Relaxed structures from a DFT study of interstitial H in amorphous In-Ga-Zn oxide (In:Ga:Zn = 4:1:1)

They can include metastable forms and reference structures, such as a clean host or a free molecule. Learned potentials proposed many of the starting structures, and made any amorphous part.

A periodic cell (Ga12In48O102Zn12), relaxed in r2SCAN:
174
Lattice="13.239 0 0 0 13.239 0 0 0 13.239" pbc="T T T"
O 7.035 5.321 0.19
O 4.144 9.861 0.346
O 10.583 10.876 0.305
O 11.116 4.99 0.486
O 9.202 7.286 0.59
O 5.973 7.826 0.602
O 1.633 1.983 0.708
In 0.678 3.929 0.814
O 11.804 8.32 0.806
O 3.388 12.909 0.757
In 3.847 7.753 0.969
O 7.156 11.05 0.978
Zn 8.626 1.983 1.073
In 5.302 4.475 1.071
O 0.345 6.047 1.108
Ga 11.735 6.559 1.118
In 4.867 11.582 1.212
O 6.082 0.257 1.284
In 13.023 0.942 1.386
O 9.03 13.066 1.351
In 0.067 9.554 1.534
O 6.916 2.814 1.698
In 7.494 6.927 1.837
O 4.258 2.772 1.935
O 3.631 5.723 1.87
In 10.7 11.814 2.083
Ga 7.422 12.495 2.118
In 2.8 0.989 2.233
O 12.555 2.857 2.208
O 8.938 5.174 2.173
O 1.515 8.371 2.353
In 10.777 4.148 2.494
O 1.109 12.998 2.466
Ga 5.704 1.679 2.589
O 11.594 0.211 2.756
O 9.426 2.486 2.853
O 6.19 5.485 2.873
O 12.26 10.698 2.931
O 11.619 6.11 2.981
O 4.111 8.195 3.023
Zn 3.076 3.801 3.105
O 1.243 4.479 3.136
In 0.827 6.51 3.197
O 5.014 11.016 3.184
O 7.43 8.498 3.297
In 7.699 3.994 3.356
O 4.472 0.548 3.554
In 4.428 6.226 3.884
O 7.164 12.902 3.884
O 2.272 2.1 4.058
In 5.571 9.166 4.108
In 10.79 1.534 4.174
In 2.45 8.941 4.189
In 0.212 12.426 4.203
In 0.24 3.026 4.268
O 6.597 2.364 4.368
Ga 11.179 7.162 4.42
O 10.417 8.853 4.434
O 11.271 3.632 4.595
O 12.961 7.736 4.555
Ga 5.625 12.039 4.59
O 4.022 4.33 4.711
O 2.374 6.833 4.791
O 1.166 10.458 4.757
O 12.748 1.17 4.943
In 8.418 9.301 4.923
In 12.377 9.728 4.969
Ga 3.363 0.786 5.083
O 8.212 5.07 5.083
O 9.684 0.236 5.297
O 6.661 10.556 5.339
O 5.471 7.337 5.379
In 7.812 1.045 5.547
Zn 5.446 3.334 5.581
O 3.823 9.721 5.551
O 1.834 13.037 5.566
O 12.1 11.664 5.674
O 4.402 12.553 5.89
O 10.756 6.538 6.1
Zn 2.826 3.51 6.16
In 9.906 4.562 6.173
Zn 2.616 11.208 6.202
O 4.104 1.984 6.36
O 0.886 3.113 6.383
In 7.014 6.2 6.41
Ga 2.187 6.457 6.623
O 8.144 7.973 6.562
O 9.11 10.485 6.591
In 0.554 0.947 6.822
O 8.764 2.635 6.762
In 10.403 12.142 6.757
Zn 4.599 8.485 6.941
O 0.461 5.861 7.008
O 12.068 8.995 7.017
O 6.932 13.113 7.031
O 6.018 4.32 7.111
Zn 12.345 7.088 7.213
O 3.069 5.011 7.291
Zn 7.176 11.069 7.263
In 9.979 8.588 7.379
O 11.383 3.832 7.544
In 4.995 0.527 7.643
Ga 13.201 4.189 7.617
O 2.771 7.921 7.55
O 11.966 0.64 7.748
O 1.54 11.241 7.857
O 8.657 5.258 7.958
In 10.377 2.067 8.059
O 5.745 6.909 8.054
O 5.724 9.779 8.132
O 1.961 1.039 8.322
O 9.557 0.099 8.402
In 13.037 10.332 8.431
In 7.45 3.528 8.469
In 4.607 5.197 8.645
O 10.971 10.946 8.571
O 6.226 1.72 9.025
O 11.302 7.132 8.976
In 6.896 8.286 9.032
O 4.19 12.551 9.05
O 8.941 8.505 9.219
O 0.483 3.885 9.334
O 7.556 11.398 9.308
In 7.787 0.305 9.512
Zn 1.926 2.568 9.5
In 2.042 12.504 9.477
O 8.912 2.443 9.646
In 9.709 5.92 9.611
In 2.539 8.092 9.606
O 0.495 8.709 9.633
In 11.356 12.902 9.563
In 5.154 10.93 9.859
O 3.502 3.575 9.999
O 6.156 4.451 9.996
In 9.377 10.392 10.032
O 3.371 6.285 10.072
O 13.114 11.85 10.111
O 3.423 9.771 10.312
Ga 12.233 7.952 10.397
O 11.381 1.581 10.53
Zn 5.214 2.704 10.521
O 10.773 4.402 10.61
O 1.327 1.367 10.966
O 6.186 8.067 10.973
Ga 10.013 2.778 11.129
In 12.804 4.601 11.064
O 10.281 11.99 11.144
O 8.496 6.002 11.23
O 11.217 9.301 11.18
Ga 3.149 4.909 11.293
O 2.526 12.13 11.435
O 7.771 0.245 11.643
In 6.37 6.031 11.572
O 12.725 6.64 11.552
Ga 12.88 1.481 11.657
O 5.703 11.368 11.833
O 4.695 1.467 11.863
O 8.425 9.924 11.97
In 12.22 11.284 12.008
O 1.542 4.846 12.176
In 2.582 10.199 12.218
Zn 5.965 0.143 12.32
In 2.798 0.759 12.335
O 4.604 5.056 12.379
O 12.671 3.083 12.509
O 2.485 8.015 12.588
In 6.363 9.473 12.625
Zn 1.095 6.794 12.68
In 8.709 11.939 12.684
O 12.494 0.076 12.818
O 9.26 2.959 12.771
In 10.044 8.879 12.94
O 0.586 10.405 12.996
In 9.106 5.144 13.102
